Relaxed surfaces of CuNaIn2S4 (I-42m)

Miller indices refer to the conventional cell with roughly a = 5.7 Å, c = 11.6 Å. A slab's termination, or an adsorbate's site, needn't be the most stable one. Unless it was free, the lattice is the bulk crystal's, which may come from another functional.

A (001) slab (6 Cu, 12 In, 6 Na and 24 S atoms), relaxed in r2SCAN+rVV10 with the first 28 atoms held:
48
Lattice="8.0272 0 0 0 8.0272 0 0 0 32.1821" pbc="T T F"
S 4.014 1.804 11.761
S 0 2.21 11.761
S 0 5.817 11.761
S 4.014 6.223 11.761
Na 0 0 13.197
Cu 4.014 0 13.197
Cu 0 4.014 13.197
Na 4.014 4.014 13.197
S 2.21 0 14.633
S 5.817 0 14.633
S 1.804 4.014 14.633
S 6.223 4.014 14.633
In 2.007 2.007 16.091
In 6.02 2.007 16.091
In 2.007 6.02 16.091
In 6.02 6.02 16.091
S 0 1.804 17.549
S 4.014 2.21 17.549
S 4.014 5.817 17.549
S 0 6.223 17.549
Cu 0 0 18.985
Na 4.014 0 18.985
Na 0 4.014 18.985
Cu 4.014 4.014 18.985
S 1.804 0 20.421
S 6.223 0 20.421
S 2.21 4.014 20.421
S 5.817 4.014 20.421
Na 4.014 0 7.117
Cu 0 0 8.687
S 2.089 4.014 8.731
S 5.938 4.014 8.731
S 2.084 0 8.896
S 5.943 0 8.896
In 2.025 2.164 10.299
In 6.002 2.164 10.299
In 2.025 5.863 10.299
In 6.002 5.863 10.299
In 2.047 1.99 21.889
In 5.98 1.99 21.889
In 2.047 6.038 21.889
In 5.98 6.038 21.889
S 4.014 1.79 23.363
S 0 1.907 23.39
S 0 6.12 23.39
S 4.014 6.238 23.363
Cu 0 4.014 23.452
Na 4.014 4.014 24.739

A (102) slab (9 Cu, 18 In, 9 Na and 36 S atoms), relaxed in r2SCAN+rVV10:
72
Lattice="5.6761 0 0 0 16.2125 0 0 0 31.2496" pbc="T T F"
S 2.065 8.318 7.25
S 1.277 0.014 7.446
Na 2.878 2.143 7.36
S 1.304 4.378 7.586
Na 5.029 8.317 7.698
S 1.414 12.109 7.679
Cu 2.5 10.263 8.227
In 2.426 14.302 8.168
In 2.37 6.341 8.566
Cu 0.218 0.063 9.448
S 4.406 1.91 9.594
In 5.67 4.013 9.641
S 4.257 10.154 9.621
S 4.46 14.372 9.556
In 5.639 12.166 9.708
S 4.529 6.241 9.762
Cu 2.831 6.317 11.353
S 1.423 8.105 11.4
S 1.305 0.155 11.485
S 1.684 4.245 11.475
In 2.893 2.067 11.576
In 2.824 10.134 11.647
Na 2.926 14.28 11.742
S 1.356 12.152 11.784
S 4.07 6.272 13.367
In 0.014 8.158 13.452
S 4.429 10.301 13.538
In 0.057 0.088 13.646
Na 0.039 4.196 13.562
S 4.186 2.033 13.704
Cu 0.054 12.21 13.69
S 4.479 14.156 13.83
In 2.861 6.202 15.536
S 1.622 0.242 15.569
Cu 2.919 2.145 15.625
S 1.285 8.119 15.601
Na 2.832 10.251 15.625
S 1.285 12.382 15.649
S 1.622 4.047 15.68
In 2.861 14.3 15.714
S 4.479 6.346 17.42
S 4.186 2.256 17.545
In 0.057 4.201 17.604
Cu 0.054 8.292 17.559
Na 0.039 0.093 17.688
S 4.429 10.201 17.712
In 0.014 12.344 17.798
S 4.07 14.229 17.883
Na 2.926 6.222 19.508
S 1.356 8.35 19.466
In 2.824 10.367 19.603
In 2.893 2.222 19.673
S 1.684 0.044 19.775
S 1.305 4.134 19.765
S 1.423 12.396 19.85
Cu 2.831 14.185 19.897
In 5.639 8.335 21.541
S 4.529 14.261 21.488
In 5.67 0.276 21.608
S 4.257 10.348 21.628
S 4.406 2.379 21.656
S 4.46 6.13 21.694
Cu 0.218 4.226 21.802
In 2.37 14.161 22.684
Cu 2.5 10.239 23.022
In 2.426 6.2 23.081
S 1.414 8.393 23.571
Na 5.029 12.185 23.551
S 1.304 16.124 23.664
S 1.277 4.275 23.803
Na 2.878 2.146 23.889
S 2.065 12.183 24

A (110) slab (3 Cu, 6 In, 3 Na and 12 S atoms), relaxed in r2SCAN+rVV10:
24
Lattice="7.0429 0 0 -2.4684 6.5962 0 0 0 26.8608" pbc="T T F"
S 1.156 0.125 7.365
Cu 3.869 6.464 8.452
In -0.327 5.067 8.724
Na 2.182 2.311 8.947
S -0.621 2.634 9.112
S 2.198 5.4 9.346
S -1.073 5.624 11.221
In 5.74 3.114 11.42
S 3.429 2.173 11.544
In 1.351 6.305 11.495
S 0.041 2.516 13.43
Cu 2.337 2.932 13.43
S 2.472 5.271 13.43
Na -2.21 6.512 13.43
S 3.429 2.173 15.317
In 5.74 3.114 15.44
In 1.351 6.305 15.365
S -1.073 5.624 15.64
S 2.198 5.4 17.514
S -0.621 2.634 17.749
Na 2.182 2.311 17.914
In -0.327 5.067 18.137
Cu 3.869 6.464 18.409
S 1.156 0.125 19.496

A (103) slab (8 Cu, 16 In, 8 Na and 32 S atoms), relaxed in r2SCAN+rVV10 with the first 22 atoms held:
64
Lattice="10.6789 0 0 3.017 10.944 0 0 0 27.5835" pbc="T T F"
S 6.325 5.467 11.726
S 7.834 10.939 11.726
Cu 7.781 3.743 12.196
Cu 9.29 9.215 12.196
S 9.915 4.477 12.667
S 11.424 9.949 12.667
In 0.933 2.687 12.994
In 2.442 8.159 12.994
S 3.156 3.695 13.483
S 4.664 9.167 13.483
Na 4.764 1.63 13.792
Na 6.273 7.102 13.792
S 7.204 2.579 14.101
S 8.712 8.051 14.101
In 8.595 0.574 14.589
In 10.104 6.046 14.589
S 10.97 1.243 14.917
S 12.479 6.715 14.917
Cu 3.256 4.99 15.387
Cu 4.764 10.462 15.387
S 3.881 0.253 15.858
S 5.39 5.725 15.858
Na 5.773 10.838 7.672
S 5.485 0.093 7.805
S 7.023 5.476 7.757
S 10.836 3.94 8.254
S 12.277 9.506 8.255
In 8.507 3.839 8.714
In 9.959 9.319 8.748
S 3.78 3.376 9.322
S 5.216 8.796 9.39
Cu 1.603 2.853 9.47
Cu 2.986 8.33 9.452
In 6.816 6.882 9.723
In 5.351 1.537 9.816
Na 10.873 5.697 10.333
Na 9.376 0.216 10.389
S 7.654 2.27 10.413
S 9.093 7.745 10.4
S 1.057 1.267 10.954
S 2.537 6.751 10.968
In 3.975 4.757 11.383
In 5.496 10.226 11.426
In 7.034 3.903 16.204
In 8.554 9.396 16.154
S 9.29 4.883 16.609
S 10.794 10.364 16.632
Na 10.755 2.781 17.244
S 2.615 3.682 17.199
Na 12.29 8.254 17.197
S 4.182 9.079 17.16
In 4.204 1.845 17.775
In 5.704 7.191 17.854
Cu 8.134 1.056 18.13
Cu 9.704 6.469 18.115
S 8.044 8.024 18.182
S 6.509 2.605 18.264
In 4.203 10.865 18.819
In 2.715 5.477 18.888
S 9.954 1.236 19.327
S 11.47 6.803 19.332
S 3.308 0.676 19.773
S 4.837 6.099 19.839
Na 8.503 9.991 19.987

A (213) slab (5 Cu, 10 In, 5 Na and 20 S atoms), relaxed in r2SCAN+rVV10 with the first 16 atoms held:
40
Lattice="7.0429 0 0 2.2873 12.4843 0 0 0 25.003" pbc="T T F"
In 3.521 9.678 10.701
S 3.576 1.476 11.026
Na 7.043 11.613 11.231
S 6.964 3.175 11.651
In 1.234 1.064 11.761
S 3.576 4.956 11.979
Cu 4.756 3 12.291
S 7.195 7.134 12.39
In 1.234 4.935 12.822
S 3.576 9.218 13.146
Na 4.756 6.871 13.352
S 6.964 10.917 13.772
In 8.277 8.806 13.882
S 1.288 0.213 14.099
Cu 4.756 10.742 14.412
S 4.908 2.392 14.51
S 1.815 0.671 7.244
S 5.2 0.969 7.619
S 2.461 4.438 8.092
In 5.788 11.699 8.196
Cu 7.102 0.367 8.471
In 3.286 2.282 8.614
Na 6.941 3.747 8.815
S 5.917 6.184 8.922
S 2.255 8.05 9.395
In 3.644 5.984 9.633
S 5.834 9.785 9.646
Cu 7.274 7.406 10.112
S 2.411 11.847 10.425
In 6.026 0.269 14.935
S 1.485 4.374 15.305
Na 2.468 1.811 15.933
Cu 2.62 6.181 16.039
In 6.332 3.544 16.093
S 4.84 5.852 16.222
S 8.478 8.087 16.323
In 5.967 8.004 16.517
S 5.027 10.161 16.704
S 6.757 1.225 17.214
Na 2.457 10.594 17.346

A (114) slab (5 Cu, 10 In, 5 Na and 20 S atoms), relaxed in r2SCAN+rVV10 with the first 16 atoms held:
40
Lattice="8.0272 0 0 4.0136 9.8959 0 0 0 25.5189" pbc="T T F"
In 2.007 3.32 11.058
In 6.02 3.32 11.058
S 6.223 5.8 11.067
S 9.831 5.8 11.067
S 4.014 9.273 12.104
Na 4.014 6.64 12.232
Cu 8.027 6.64 12.232
S 8.027 8.943 12.342
In 2.007 0.064 13.406
In 6.02 0.064 13.406
S 2.21 2.545 13.414
S 5.817 2.545 13.414
S 8.027 6.017 14.452
Cu 4.014 3.385 14.579
Na 8.027 3.385 14.579
S 4.014 5.688 14.689
S 4.014 5.754 7.395
Na 8.027 3.074 7.468
S 8.027 5.766 7.454
Cu 4.014 4.018 8.558
In 6.045 6.672 8.627
In 10.009 6.672 8.627
S 5.782 9.064 8.613
S 10.272 9.064 8.613
Na 8.027 9.62 9.745
Cu 4.014 9.668 9.798
S 4.014 2.394 9.894
S 8.027 2.231 10.035
In 6.006 6.775 15.721
In 10.049 6.775 15.721
S 5.959 9.261 15.832
S 10.095 9.261 15.832
Cu 8.027 0.289 16.329
S 4.014 2.441 16.85
S 8.027 2.334 17.205
In 2.031 3.777 17.41
In 5.997 3.777 17.41
Na 8.027 9.626 17.525
S 6.066 6.05 18.081
S 9.988 6.05 18.081
